Relaxed point defects in BeCdGe2P4 (I-4)

Each is one defect in a periodic cell, named by the atoms that it adds and removes. Nearby atoms may have rearranged, and its site needn't be the most stable one. Unless it was free, the lattice is the bulk crystal's, which may come from another functional.

One P vacancy (Be6Cd6Ge12P23, charge -3), loosely relaxed in r2SCAN:
47
Lattice="2.7213 -8.1639 -5.3681 2.7213 8.1639 -5.3681 8.1639 -2.7213 5.3681" pbc="T T T"
Cd 5.55 -2.779 -8.028
P 3.946 -1.341 -6.653
P 7.134 -4.2 -6.627
P 9.41 -1.33 -6.596
P 6.965 1.351 -6.625
P 3.873 4.07 -6.637
Be 2.799 -8.096 -5.355
Ge 5.563 -5.445 -5.426
Be 2.754 -2.734 -5.404
Ge 5.439 -0.015 -5.392
Be 8.2 -2.701 -5.328
Ge 10.809 0.068 -5.299
Be 8.157 2.748 -5.331
P 4.084 1.535 -4.275
P 6.904 -6.978 -4.221
P 4.184 -3.959 -4.193
P 9.631 -3.959 -4.222
P 6.731 3.993 -4.206
P 12.213 -1.45 -4.148
P 4.133 6.968 -4.149
P 6.859 -1.367 -4.043
P 9.372 1.454 -3.974
Cd 2.775 0.012 -2.776
Ge 5.655 2.493 -2.783
Ge 5.514 -8.141 -2.712
Cd 2.743 -5.408 -2.699
Cd 8.236 -5.419 -2.747
Ge 5.492 -2.703 -2.709
Ge 10.831 -2.669 -2.706
Ge 10.843 2.742 -2.696
Cd 8.157 5.341 -2.626
Cd 7.179 0.395 -1.84
P 6.689 -4.093 -1.257
P 4.236 -1.376 -1.269
P 9.487 -1.263 -1.349
P 9.662 -6.836 -1.222
P 1.296 1.385 -1.25
P 9.786 4.118 -1.163
Ge 8.188 2.606 -0.201
Ge 2.678 -2.713 -0.102
Ge 8.195 -2.727 -0.039
Be 5.483 -0.215 0.01
Be 10.782 -0.044 -0.05
P 9.514 -4.257 1.19
P 6.839 -1.327 1.298
P 9.559 1.215 1.256
Ge 8.195 -0.008 2.678

One P vacancy (Be6Cd6Ge12P23, charge +1), relaxed in r2SCAN:
47
Lattice="2.7213 -8.1639 -5.3681 2.7213 8.1639 -5.3681 8.1639 -2.7213 5.3681" pbc="T T T"
Cd 5.501 -2.755 -8
Ge 8.154 -0.016 -8.027
P 7.069 -4.188 -6.577
P 3.94 -1.327 -6.606
P 9.399 -1.345 -6.595
P 6.948 1.361 -6.61
P 3.913 4.083 -6.626
Be 2.733 -8.127 -5.351
Ge 5.472 -5.476 -5.404
Be 2.75 -2.725 -5.376
Ge 5.461 0.008 -5.391
Ge 5.373 5.414 -5.38
Be 8.208 -2.693 -5.313
Ge 10.842 0.02 -5.342
P 9.59 -4.011 -4.229
P 4.163 -3.947 -4.175
P 12.217 -1.468 -4.157
P 4.14 1.511 -4.163
P 6.804 3.965 -4.179
P 6.784 -6.968 -4.123
P 9.49 1.515 -4.09
P 4.089 6.93 -4.13
P 6.834 -1.368 -4.026
Cd 2.743 -5.422 -2.711
Cd 8.216 -5.449 -2.719
Ge 5.487 -2.726 -2.697
Ge 10.878 -2.717 -2.75
Cd 2.734 0.029 -2.734
Ge 5.569 2.657 -2.735
Cd 7.844 0.456 -2.381
P 6.695 -4.083 -1.265
P 4.155 -1.448 -1.273
P 9.564 -1.311 -1.317
P 1.238 1.365 -1.251
P 9.721 4.088 -1.255
P 9.652 -6.818 -1.203
Ge 8.18 -2.732 -0.059
Ge 8.248 2.645 -0.148
Be 5.464 -5.421 -0.016
Be 10.843 -0.013 -0.041
Be 5.168 -0.369 0.256
P 9.533 -4.21 1.189
P 6.865 -1.223 1.192
P 9.533 1.204 1.244
Ge 8.185 -5.414 2.642
Cd 5.455 -2.716 2.674
Ge 8.16 0.019 2.699

One P vacancy (Be6Cd6Ge12P23, charge -1), loosely relaxed in r2SCAN:
47
Lattice="2.7213 -8.1639 -5.3681 2.7213 8.1639 -5.3681 8.1639 -2.7213 5.3681" pbc="T T T"
Cd 5.543 -2.796 -7.967
Ge 8.173 -0.003 -8.02
P 3.926 -1.329 -6.655
P 7.135 -4.252 -6.611
P 9.402 -1.342 -6.584
P 6.944 1.351 -6.597
P 3.906 4.101 -6.625
Ge 5.512 -5.448 -5.422
Be 2.749 -2.714 -5.391
Ge 5.399 -0.005 -5.399
Be 2.762 -8.123 -5.347
Be 8.193 -2.727 -5.327
Ge 10.851 0.033 -5.336
Ge 5.39 5.401 -5.349
P 4.07 1.527 -4.255
P 9.619 -3.959 -4.225
P 4.165 -3.948 -4.179
P 6.808 -6.96 -4.124
P 12.222 -1.452 -4.138
P 6.816 -1.394 -4.09
P 9.497 1.529 -4.069
P 6.759 3.927 -4.143
P 4.103 6.941 -4.108
Cd 2.746 -5.407 -2.694
Cd 8.245 -5.409 -2.743
Ge 5.491 -2.718 -2.707
Ge 10.829 -2.672 -2.725
Cd 2.749 0.04 -2.746
Ge 5.634 2.401 -2.729
Cd 8.174 5.404 -2.677
Cd 7.746 0.474 -2.432
P 6.694 -4.081 -1.262
P 4.167 -1.441 -1.263
P 9.508 -1.258 -1.333
P 9.658 -6.817 -1.22
P 1.257 1.384 -1.237
P 9.735 4.121 -1.192
Ge 8.163 2.59 -0.19
Ge 8.188 -2.72 -0.06
Be 5.451 -5.407 0.005
Be 10.81 0.006 -0.029
Be 5.197 -0.366 0.254
P 9.528 -4.212 1.189
P 6.872 -1.24 1.219
P 9.567 1.248 1.271
Ge 8.17 -5.37 2.684
Ge 8.204 0.035 2.685

One Be vacancy (Be5Cd6Ge12P24, charge -2), loosely relaxed in r2SCAN:
47
Lattice="2.7213 -8.1639 -5.3681 2.7213 8.1639 -5.3681 8.1639 -2.7213 5.3681" pbc="T T T"
Cd 5.475 -2.66 -8.132
Ge 8.173 -0.071 -8.08
Cd 5.418 2.65 -8.133
P 6.957 -4.06 -6.632
P 3.931 -1.333 -6.625
P 9.419 -1.342 -6.594
P 6.954 1.317 -6.634
P 3.972 4.056 -6.62
Ge 5.442 -5.431 -5.438
Be 2.718 -2.706 -5.359
Be 8.192 -2.716 -5.374
Ge 5.432 0.002 -5.396
Be 2.717 2.726 -5.362
Be 8.165 2.69 -5.374
Ge 10.902 -0.014 -5.326
Ge 5.449 5.41 -5.332
P 4.114 -3.949 -4.152
P 12.219 -1.573 -4.226
P 6.774 -1.501 -4.157
P 4.13 6.971 -4.246
P 6.768 -6.929 -4.145
P 9.539 -3.956 -4.141
P 4.085 1.474 -4.129
P 9.539 1.488 -4.146
P 6.819 3.905 -4.131
Cd 8.161 -5.453 -2.69
Ge 5.438 -2.721 -2.685
Ge 10.874 -2.671 -2.705
Cd 8.15 -0.001 -2.685
Ge 5.441 2.712 -2.686
Cd 2.66 0.026 -2.614
Ge 10.841 2.704 -2.644
Cd 8.219 5.378 -2.624
P 9.66 -6.81 -1.223
P 6.661 -4.064 -1.226
P 4.216 -1.397 -1.224
P 9.633 -1.388 -1.207
P 1.165 1.395 -1.151
P 6.635 1.362 -1.222
P 9.74 4.062 -1.138
Ge 8.168 2.736 -0.057
Ge 8.139 -2.718 0.038
Be 5.425 -0.01 0.026
P 9.489 1.245 1.207
P 9.481 -4.227 1.259
P 6.815 -1.214 1.27
Ge 8.212 0.018 2.711

One Be vacancy (Be5Cd6Ge12P24, charge -1, atomic moments summing to 0.6 μB), relaxed in r2SCAN:
47
Lattice="2.7213 -8.1639 -5.3681 2.7213 8.1639 -5.3681 8.1639 -2.7213 5.3681" pbc="T T T"
Cd 5.467 -2.671 -8.112
Cd 5.429 2.662 -8.118
P 6.965 -4.067 -6.625
P 3.923 -1.339 -6.621
P 9.411 -1.345 -6.597
P 6.953 1.314 -6.622
P 3.957 4.066 -6.615
Ge 5.441 -5.431 -5.438
Be 2.716 -2.703 -5.355
Be 8.188 -2.714 -5.377
Ge 5.426 -0.006 -5.396
Be 2.72 2.725 -5.362
Be 8.165 2.693 -5.383
Ge 5.458 5.415 -5.36
Ge 10.899 -0.007 -5.347
P 4.11 -3.949 -4.15
P 6.779 -1.495 -4.157
P 12.218 -1.548 -4.206
P 4.115 6.95 -4.237
P 6.782 -6.923 -4.147
P 9.54 -3.96 -4.146
P 4.084 1.473 -4.128
P 9.526 1.481 -4.148
P 6.825 3.916 -4.127
Ge 5.449 -8.218 -2.733
Cd 8.169 -5.449 -2.687
Ge 5.447 -2.725 -2.699
Ge 10.87 -2.677 -2.71
Cd 8.148 -0.002 -2.68
Ge 5.442 2.714 -2.699
Ge 10.836 2.709 -2.67
Cd 2.653 0.04 -2.605
Cd 8.23 5.38 -2.614
P 9.673 -6.815 -1.219
P 6.659 -4.068 -1.225
P 4.225 -1.395 -1.232
P 9.64 -1.378 -1.209
P 6.628 1.359 -1.222
P 1.137 1.383 -1.108
P 9.763 4.056 -1.11
Ge 8.162 2.728 -0.063
Ge 8.146 -2.72 0.017
Be 5.428 -0.015 0.022
P 9.492 1.244 1.212
P 9.482 -4.214 1.261
P 6.818 -1.228 1.267
Ge 8.213 0.005 2.696

One Cd vacancy (Be6Cd5Ge12P24, charge -2), relaxed in r2SCAN:
47
Lattice="2.7213 -8.1639 -5.3681 2.7213 8.1639 -5.3681 8.1639 -2.7213 5.3681" pbc="T T T"
Be 5.419 0.073 -10.659
Cd 5.452 -2.704 -8.055
Ge 8.127 0.05 -8.021
P 6.784 1.465 -6.77
P 4.09 3.979 -6.782
P 6.939 -4.102 -6.587
P 3.948 -1.357 -6.564
P 9.385 -1.316 -6.589
Be 8.173 -2.712 -5.364
Ge 5.49 0.038 -5.435
Be 8.101 2.681 -5.42
Be 2.797 2.751 -5.43
Ge 5.387 5.404 -5.439
Ge 5.392 -5.401 -5.317
Be 2.757 -2.784 -5.298
Ge 10.936 -0.04 -5.316
P 6.747 -1.52 -4.153
P 4.11 1.487 -4.154
P 9.537 1.493 -4.169
P 6.767 3.949 -4.159
P 4.116 6.947 -4.154
P 6.772 -6.936 -4.147
P 9.584 -3.925 -4.136
P 3.96 -4.131 -3.971
P 12.365 -1.324 -3.964
Cd 8.174 -5.438 -2.696
Ge 5.378 -2.776 -2.721
Ge 10.967 -2.688 -2.695
Cd 2.726 -0.011 -2.696
Cd 8.166 -0.029 -2.712
Ge 5.436 2.723 -2.687
Ge 10.904 2.675 -2.661
Cd 8.146 5.44 -2.685
P 9.672 -6.819 -1.232
P 6.649 -4.067 -1.244
P 4.224 -1.398 -1.234
P 9.683 -1.388 -1.241
P 1.235 1.378 -1.231
P 6.676 1.378 -1.24
P 9.682 4.079 -1.216
Ge 8.167 -2.732 -0.024
Be 5.441 -0.002 0.003
Ge 8.177 2.735 -0.009
P 9.489 -4.236 1.224
P 6.84 -1.228 1.226
P 9.534 1.225 1.199
Ge 8.188 0.008 2.683

One Ge vacancy (Be6Cd6Ge11P24, charge -4), loosely relaxed in r2SCAN:
47
Lattice="2.7213 -8.1639 -5.3681 2.7213 8.1639 -5.3681 8.1639 -2.7213 5.3681" pbc="T T T"
Be 5.452 -0.001 -10.681
Cd 5.332 -2.599 -7.947
Cd 5.539 2.604 -7.924
P 6.914 -4.054 -6.603
P 9.377 -1.358 -6.603
P 3.968 4.116 -6.594
P 3.916 -1.251 -6.446
P 6.981 1.246 -6.449
Ge 5.448 -5.425 -5.381
Be 8.176 2.684 -5.386
Be 8.093 -2.702 -5.299
Ge 10.882 -0.065 -5.348
Be 2.725 2.752 -5.299
P 6.65 -1.499 -4.278
P 4.161 1.529 -4.304
P 6.827 -6.958 -4.209
P 9.496 -3.927 -4.175
P 4.078 -3.99 -4.117
P 12.207 -1.54 -4.063
P 9.559 1.455 -4.11
P 6.776 3.951 -4.139
P 4.14 6.966 -4.082
Ge 5.558 -2.745 -2.756
Cd 8.046 -0.114 -2.8
Cd 2.841 0.078 -2.808
Ge 5.29 2.733 -2.769
Cd 8.162 -5.454 -2.696
Ge 5.462 -8.033 -2.617
Ge 10.866 -2.84 -2.598
P 4.264 -1.4 -1.295
P 9.656 -1.329 -1.257
P 6.644 1.418 -1.331
P 9.644 -6.862 -1.219
P 6.677 -4.097 -1.189
P 1.24 1.343 -1.241
P 9.669 4.051 -1.213
Be 10.902 -5.448 -0.053
Ge 8.198 -2.712 -0.051
Be 5.476 0.014 -0.076
Ge 2.747 -2.678 -0.002
Ge 8.097 2.723 -0.007
P 9.515 -4.212 1.223
P 6.843 -1.223 1.202
P 9.491 1.272 1.228
Ge 8.186 -5.442 2.687
Cd 5.448 -2.72 2.678
Ge 8.181 -0.002 2.684

One Ge vacancy (Be6Cd6Ge11P24, charge -3, atomic moments summing to 0.5 μB), loosely relaxed in r2SCAN:
47
Lattice="2.7213 -8.1639 -5.3681 2.7213 8.1639 -5.3681 8.1639 -2.7213 5.3681" pbc="T T T"
Be 5.454 -0.002 -10.688
Cd 5.343 -2.585 -7.95
Cd 5.533 2.598 -7.927
P 6.906 -4.053 -6.62
P 9.382 -1.357 -6.617
P 3.969 4.115 -6.605
P 3.896 -1.261 -6.437
P 6.978 1.231 -6.446
Ge 5.449 -5.426 -5.383
Ge 10.878 -0.062 -5.352
Be 8.125 -2.711 -5.348
Be 2.723 2.76 -5.345
P 4.124 1.511 -4.274
P 6.821 -6.954 -4.208
P 9.489 -3.936 -4.177
P 6.755 -1.514 -4.196
P 4.074 -3.991 -4.121
P 12.211 -1.537 -4.076
P 9.563 1.472 -4.125
P 6.772 3.944 -4.144
P 4.137 6.97 -4.085
Cd 2.813 0.061 -2.772
Ge 5.3 2.732 -2.768
Cd 8.163 -5.463 -2.698
Ge 5.522 -2.749 -2.739
Cd 8.09 -0.044 -2.748
Ge 5.461 -8.037 -2.63
Ge 10.875 -2.842 -2.628
P 4.249 -1.402 -1.28
P 9.671 -1.355 -1.257
P 6.636 1.429 -1.311
P 9.642 -6.869 -1.224
P 6.686 -4.089 -1.202
P 1.233 1.355 -1.235
P 9.67 4.054 -1.214
Be 10.875 -5.457 -0.054
Be 5.468 0.012 -0.07
Be 5.445 -5.473 -0.038
Ge 2.734 -2.689 0.009
Ge 8.191 -2.711 -0.037
Ge 8.108 2.73 -0.012
P 9.511 -4.214 1.224
P 6.839 -1.218 1.202
P 9.501 1.281 1.232
Ge 8.181 -5.437 2.684
Cd 5.452 -2.728 2.668
Ge 8.184 0 2.678

One interstitial P atom (Be6Cd6Ge12P25, charge +1), loosely relaxed in r2SCAN:
49
Lattice="2.7213 -8.1639 -5.3681 2.7213 8.1639 -5.3681 8.1639 -2.7213 5.3681" pbc="T T T"
Cd 5.411 2.743 -8.059
Cd 5.516 -2.795 -8.001
Ge 7.968 -0.01 -7.951
P 3.99 -1.367 -6.624
P 9.368 -1.299 -6.621
P 3.841 4.064 -6.627
P 7.018 -4.148 -6.524
P 6.83 1.363 -6.525
Be 2.797 -8.067 -5.392
Be 8.213 -2.698 -5.363
Ge 5.289 5.366 -5.366
Ge 5.361 -5.339 -5.334
Ge 5.387 -0.002 -5.331
P 9.616 -3.921 -4.185
P 12.25 -1.468 -4.198
P 9.589 1.528 -4.227
P 6.752 3.97 -4.167
P 4.042 -3.879 -4.125
P 6.749 -1.514 -4.148
P 4.094 1.499 -4.097
P 4.025 6.931 -4.143
P 6.458 -6.856 -3.997
Cd 8.37 -0.166 -2.882
Cd 8.219 -5.498 -2.813
Ge 5.439 -2.728 -2.674
Ge 10.973 -2.734 -2.724
Cd 2.651 0.025 -2.722
Ge 5.481 2.716 -2.675
P 7.192 1.574 -1.493
P 9.804 4.302 -1.389
P 9.702 -6.809 -1.29
P 6.675 -4.113 -1.295
P 3.992 -1.531 -1.294
P 9.742 -1.434 -1.262
P 1.288 1.453 -1.219
Ge 8.204 -8.129 -0.069
Be 10.903 -5.43 -0.051
Ge 8.253 -2.835 -0.137
Ge 8.422 2.972 -0.08
Be 5.422 -5.431 -0.017
Be 4.575 -0.056 -0.002
Be 10.872 -0.018 0.005
P 6.438 0.67 0.308
P 7.076 -1.24 1.145
P 9.553 -4.247 1.169
P 9.574 1.282 1.166
Cd 5.397 -2.576 2.544
Ge 8.18 -5.411 2.63
Ge 8.289 0.056 2.677

One interstitial P atom (Be6Cd6Ge12P25, charge +3), loosely relaxed in r2SCAN:
49
Lattice="2.7213 -8.1639 -5.3681 2.7213 8.1639 -5.3681 8.1639 -2.7213 5.3681" pbc="T T T"
Be 5.443 -0.002 -10.709
Cd 5.454 -2.573 -8.12
Ge 8.167 -0.005 -7.953
Cd 5.375 2.646 -8.021
P 6.901 -4.148 -6.581
P 3.94 -1.37 -6.572
P 9.422 -1.34 -6.58
P 6.944 1.364 -6.571
P 3.957 4.112 -6.588
Ge 5.187 -5.394 -5.383
Be 8.117 -2.605 -5.382
Ge 5.436 0.008 -5.377
Be 2.77 2.727 -5.374
P 8.163 -5.453 -5.255
Ge 10.877 -0.005 -5.324
P 6.736 -6.893 -4.295
P 9.554 -4.012 -4.241
P 4.081 1.472 -4.181
P 6.84 3.985 -4.19
P 4.211 7.008 -4.172
P 3.964 -3.932 -4.098
P 12.162 -1.572 -4.129
P 6.728 -1.499 -4.142
P 9.556 1.522 -4.132
Cd 8.229 -0.079 -2.772
Ge 5.467 2.733 -2.845
Ge 5.393 -2.732 -2.704
Cd 2.698 0.025 -2.697
Cd 8.183 5.431 -2.659
Ge 10.877 -2.71 -2.58
Cd 8.15 -5.446 -2.431
P 4.205 -1.365 -1.288
P 1.143 1.345 -1.26
P 9.684 -6.875 -1.189
P 6.604 -4.02 -1.209
P 9.636 -1.368 -1.186
P 6.727 1.43 -1.22
P 9.745 4.088 -1.249
Be 5.475 -0.123 -0.055
Be 5.464 -5.451 0.008
Be 10.837 -5.413 0.02
Ge 2.759 -2.714 -0.043
Ge 8.137 -2.714 0.021
Ge 8.407 2.686 0.006
P 9.494 -4.194 1.212
P 6.809 -1.225 1.228
P 9.62 1.179 1.281
Ge 8.213 -5.441 2.677
Ge 8.146 -0.002 2.665

One interstitial P atom (Be6Cd6Ge12P25, charge -1), relaxed in r2SCAN:
49
Lattice="2.7213 -8.1639 -5.3681 2.7213 8.1639 -5.3681 8.1639 -2.7213 5.3681" pbc="T T T"
Cd 5.349 -2.801 -8.082
Ge 8.144 0.002 -8.03
P 6.963 -4.082 -6.58
P 3.917 -1.347 -6.623
P 9.384 -1.301 -6.591
P 6.919 1.331 -6.579
P 3.854 4.028 -6.57
Ge 5.502 -5.443 -5.361
Be 2.745 -2.755 -5.366
Be 8.02 -2.538 -5.377
Be 2.841 -8.134 -5.259
Ge 5.359 0.045 -5.343
Be 2.779 2.588 -5.287
Ge 5.361 5.302 -5.338
P 6.776 -6.991 -4.134
P 4.132 -3.976 -4.145
P 9.376 -3.581 -4.109
P 12.253 -1.474 -4.121
P 6.681 -1.441 -4.149
P 9.546 1.517 -4.111
P 6.812 3.905 -4.133
P 4.107 6.865 -4.075
P 4.2 1.549 -4.025
Cd 8.326 -5.488 -2.82
Cd 2.729 -5.414 -2.658
Ge 5.454 -2.769 -2.67
Ge 10.878 -2.656 -2.669
Cd 8.249 -0.104 -2.743
Cd 2.762 -0.015 -2.714
Ge 10.871 2.755 -2.625
Ge 5.715 2.708 -2.416
P 6.724 -4.145 -1.287
P 9.714 -6.875 -1.231
P 4.086 -1.561 -1.228
P 9.692 -1.4 -1.162
P 6.507 0.816 -1.208
P 9.848 4.282 -1.233
P 1.321 1.308 -1.132
Ge 7.692 3.619 -0.63
Ge 8.185 -8.143 0.021
Be 5.454 -5.451 -0.011
Ge 8.183 -2.808 -0.015
Be 5.21 -0.283 0.046
P 7.588 1.648 0.502
P 9.533 -4.278 1.235
P 6.876 -1.278 1.176
P 9.522 0.979 1.236
Cd 5.443 -2.647 2.608
Ge 8.218 -0.175 2.772

One interstitial P atom (Be6Cd6Ge12P25, charge -3), loosely relaxed in r2SCAN:
49
Lattice="2.7213 -8.1639 -5.3681 2.7213 8.1639 -5.3681 8.1639 -2.7213 5.3681" pbc="T T T"
Cd 5.477 2.598 -8.079
Cd 5.532 -2.7 -7.954
Ge 8.187 -0.025 -8.031
P 4.008 4.046 -6.658
P 3.987 -1.308 -6.558
P 9.458 -1.346 -6.625
P 6.972 -4.096 -6.524
P 6.965 1.3 -6.541
Be 2.815 -2.733 -5.4
Be 8.051 -2.528 -5.433
Ge 5.472 5.367 -5.369
Be 2.771 8.081 -5.369
Ge 5.473 -5.442 -5.349
Ge 10.948 -0.034 -5.329
Ge 5.361 0.062 -5.255
Be 8.162 2.682 -5.288
P 12.213 -1.632 -4.151
P 3.987 1.581 -4.165
P 6.79 -6.969 -4.126
P 4.139 -3.974 -4.109
P 6.782 -1.397 -4.104
P 9.621 1.482 -4.104
P 6.787 3.891 -4.072
P 4.144 6.885 -4.123
P 11.007 -5.388 -3.833
P 8.899 -3.503 -3.808
Ge 10.82 -2.867 -2.735
Ge 5.503 -2.728 -2.656
Cd 2.731 -0.015 -2.678
Ge 5.365 2.677 -2.66
Cd 8.122 -5.532 -2.585
Cd 8.198 0.067 -2.571
P 9.736 -6.863 -1.229
P 4.228 -1.413 -1.222
P 9.728 -1.368 -1.217
P 6.517 1.307 -1.219
P 9.855 3.952 -1.218
P 6.627 -4.074 -1.124
P 1.26 1.315 -1.144
Ge 7.353 3.45 -0.401
Be 10.888 0.041 -0.061
Ge 8.224 -2.702 -0.015
Be 5.415 -0.064 0.011
P 9.609 -4.238 1.14
P 6.868 -1.233 1.231
P 9.709 1.097 1.367
Ge 8.293 -5.397 2.651
Cd 5.595 -2.81 2.732
Ge 8.272 -0.073 2.713

One interstitial P atom (Be6Cd6Ge12P25, charge +2, atomic moments summing to 0.5 μB), relaxed in r2SCAN:
49
Lattice="2.7213 -8.1639 -5.3681 2.7213 8.1639 -5.3681 8.1639 -2.7213 5.3681" pbc="T T T"
Be 5.444 -0.004 -10.702
Cd 5.427 -2.587 -8.124
Ge 8.174 0.027 -7.997
Cd 5.381 2.653 -8.012
P 6.893 -4.125 -6.591
P 3.938 -1.36 -6.575
P 9.396 -1.327 -6.585
P 6.936 1.344 -6.574
P 3.949 4.111 -6.585
Ge 5.208 -5.4 -5.354
P 8.17 -5.435 -5.358
Be 8.116 -2.598 -5.37
Ge 5.431 0.008 -5.371
Be 2.762 2.719 -5.371
Be 8.175 2.707 -5.369
Ge 10.882 -0.01 -5.34
P 6.804 -6.862 -4.256
P 9.516 -4.018 -4.249
P 4.07 1.468 -4.174
P 6.834 3.986 -4.195
P 4.183 6.985 -4.159
P 3.964 -3.921 -4.084
P 12.177 -1.555 -4.128
P 6.725 -1.496 -4.136
P 9.562 1.521 -4.137
Cd 8.244 -0.089 -2.772
Ge 5.46 2.734 -2.85
Ge 5.396 -2.731 -2.693
Cd 2.692 0.028 -2.674
Ge 10.865 -2.744 -2.623
Cd 8.164 5.427 -2.64
Cd 8.157 -5.446 -2.47
P 4.214 -1.357 -1.27
P 9.691 -6.863 -1.191
P 6.613 -4.032 -1.208
P 9.651 -1.39 -1.197
P 1.141 1.345 -1.233
P 6.746 1.424 -1.237
P 9.75 4.095 -1.242
Be 10.852 -5.414 0.021
Ge 2.745 -2.705 -0.038
Ge 8.142 -2.718 0.025
Be 5.479 -0.103 -0.028
Ge 8.403 2.685 0.016
P 9.505 -4.198 1.216
P 6.806 -1.238 1.238
P 9.618 1.154 1.286
Ge 8.21 -5.434 2.679
Ge 8.148 -0.013 2.675

One interstitial Be atom (Be7Cd6Ge12P24, charge +1, atomic moments summing to 0.5 μB), loosely relaxed in r2SCAN:
49
Lattice="2.7213 -8.1639 -5.3681 2.7213 8.1639 -5.3681 8.1639 -2.7213 5.3681" pbc="T T T"
Be 5.441 -0.007 -10.707
Cd 5.501 -2.681 -8.041
Ge 8.19 0.001 -8.005
Cd 5.411 2.669 -8.037
P 3.95 -1.367 -6.601
P 9.41 -1.344 -6.584
P 6.955 1.34 -6.587
P 3.958 4.109 -6.599
P 6.964 -4.198 -6.527
Ge 5.27 -5.423 -5.39
Be 8.152 -2.664 -5.357
Ge 5.441 -0.003 -5.371
Be 2.754 2.713 -5.382
Be 8.172 2.717 -5.361
Ge 10.875 -0.001 -5.34
Be 8.17 -5.466 -5.2
P 6.722 -6.899 -4.232
P 9.538 -3.976 -4.225
P 4.083 1.483 -4.182
P 6.804 3.966 -4.177
P 4.015 -3.927 -4.118
P 6.767 -1.497 -4.141
P 12.179 -1.543 -4.126
P 9.542 1.509 -4.121
P 4.157 6.962 -4.141
Ge 5.444 2.718 -2.78
Ge 5.415 -2.716 -2.7
Cd 2.692 0.024 -2.706
Cd 8.166 -0.02 -2.688
Cd 8.181 5.43 -2.677
Cd 8.137 -5.429 -2.59
Ge 10.85 -2.757 -2.647
P 4.21 -1.349 -1.271
P 9.736 4.079 -1.251
P 9.655 -6.833 -1.229
P 6.622 -4.043 -1.227
P 9.654 -1.382 -1.221
P 1.147 1.35 -1.25
P 6.681 1.483 -1.187
Be 10.856 -5.416 -0.006
Ge 2.745 -2.707 -0.031
Ge 8.134 -2.7 -0.01
Be 5.429 -0.011 -0.037
Ge 8.348 2.709 0.037
P 9.492 -4.194 1.19
P 6.794 -1.197 1.209
P 9.639 1.161 1.284
Ge 8.207 -5.435 2.67
Ge 8.151 0.008 2.663

One interstitial Cd atom (Be6Cd7Ge12P24, charge +2), loosely relaxed in r2SCAN:
49
Lattice="2.7213 -8.1639 -5.3681 2.7213 8.1639 -5.3681 8.1639 -2.7213 5.3681" pbc="T T T"
Ge 8.151 -0.002 -8.056
Cd 5.57 -2.684 -8.029
P 6.93 -4.134 -6.575
P 9.342 -1.375 -6.611
P 6.976 1.388 -6.623
P 3.952 4.121 -6.606
P 3.977 -1.192 -6.507
Ge 5.427 -5.473 -5.37
Be 8.079 -2.7 -5.387
Be 13.59 -2.721 -5.367
Be 2.822 2.708 -5.391
Be 2.737 -2.726 -5.281
Ge 10.748 -0.034 -5.32
Ge 5.562 0.082 -5.31
P 6.774 -6.982 -4.167
P 9.557 -3.888 -4.189
P 12.23 -1.439 -4.171
P 6.757 3.957 -4.157
P 4.102 6.962 -4.17
P 4.135 -3.953 -4.139
P 6.799 -1.493 -4.121
P 4.122 1.492 -4.133
P 9.506 1.528 -4.134
Cd 8.042 -5.489 -2.677
Cd 2.722 -5.413 -2.689
Cd 10.891 -5.442 -2.68
Ge 5.453 -2.719 -2.678
Ge 10.909 -2.552 -2.662
Cd 2.765 -0.044 -2.712
Cd 8.15 0.021 -2.682
Ge 5.431 2.746 -2.697
Cd 8.132 5.435 -2.703
P 6.618 1.375 -1.263
P 9.688 4.088 -1.284
P 9.648 -6.972 -1.154
P 6.675 -4.05 -1.226
P 4.241 -1.387 -1.233
P 9.641 -1.308 -1.204
P 1.264 1.298 -1.23
Ge 8.165 2.724 -0.192
Be 5.441 -5.404 0.002
Ge 2.723 -2.705 -0.021
Ge 8.18 -2.727 -0.017
Be 5.445 -0.014 -0.003
P 9.504 -4.222 1.215
P 6.8 -1.275 1.191
P 9.499 1.164 1.181
Ge 8.178 -5.447 2.665
Ge 8.151 -0.183 2.69

One interstitial Cd atom (Be6Cd7Ge12P24, charge +1, atomic moments summing to 0.6 μB), relaxed in r2SCAN:
49
Lattice="2.7213 -8.1639 -5.3681 2.7213 8.1639 -5.3681 8.1639 -2.7213 5.3681" pbc="T T T"
Cd 5.561 -2.69 -8.035
Ge 8.149 0.004 -8.044
P 6.905 -4.139 -6.572
P 9.295 -1.407 -6.606
P 7.012 1.42 -6.605
P 3.964 4.118 -6.621
P 4.022 -1.215 -6.485
Ge 5.413 -5.482 -5.373
Be 8.044 -2.708 -5.395
Be 13.584 -2.725 -5.358
Be 2.835 2.703 -5.404
Be 2.741 -2.736 -5.328
Ge 10.734 -0.086 -5.328
Ge 5.585 0.112 -5.308
P 6.766 -6.983 -4.167
P 9.521 -3.888 -4.22
P 12.205 -1.48 -4.155
P 6.767 3.968 -4.154
P 4.105 6.964 -4.167
P 4.122 -3.961 -4.145
P 6.818 -1.485 -4.112
P 4.142 1.523 -4.131
P 9.508 1.514 -4.13
Cd 8.039 -5.477 -2.688
Cd 2.723 -5.444 -2.7
Cd 10.889 -5.435 -2.672
Ge 5.452 -2.715 -2.691
Cd 2.759 -0.015 -2.729
Cd 8.171 0.013 -2.661
Ge 5.434 2.76 -2.685
Cd 8.134 5.448 -2.689
Ge 10.908 -2.613 -2.649
P 6.622 1.376 -1.258
P 9.691 4.084 -1.283
P 9.603 -6.955 -1.151
P 6.683 -4.027 -1.225
P 4.234 -1.377 -1.25
P 9.674 -1.323 -1.195
P 1.24 1.304 -1.233
Ge 8.164 2.725 -0.172
Be 5.469 -5.388 0.016
Ge 2.726 -2.701 -0.027
Ge 8.188 -2.71 -0.007
Be 5.44 -0.012 -0.006
P 9.516 -4.224 1.205
P 6.8 -1.259 1.202
P 9.522 1.15 1.164
Ge 8.181 -5.449 2.655
Ge 8.145 -0.136 2.696
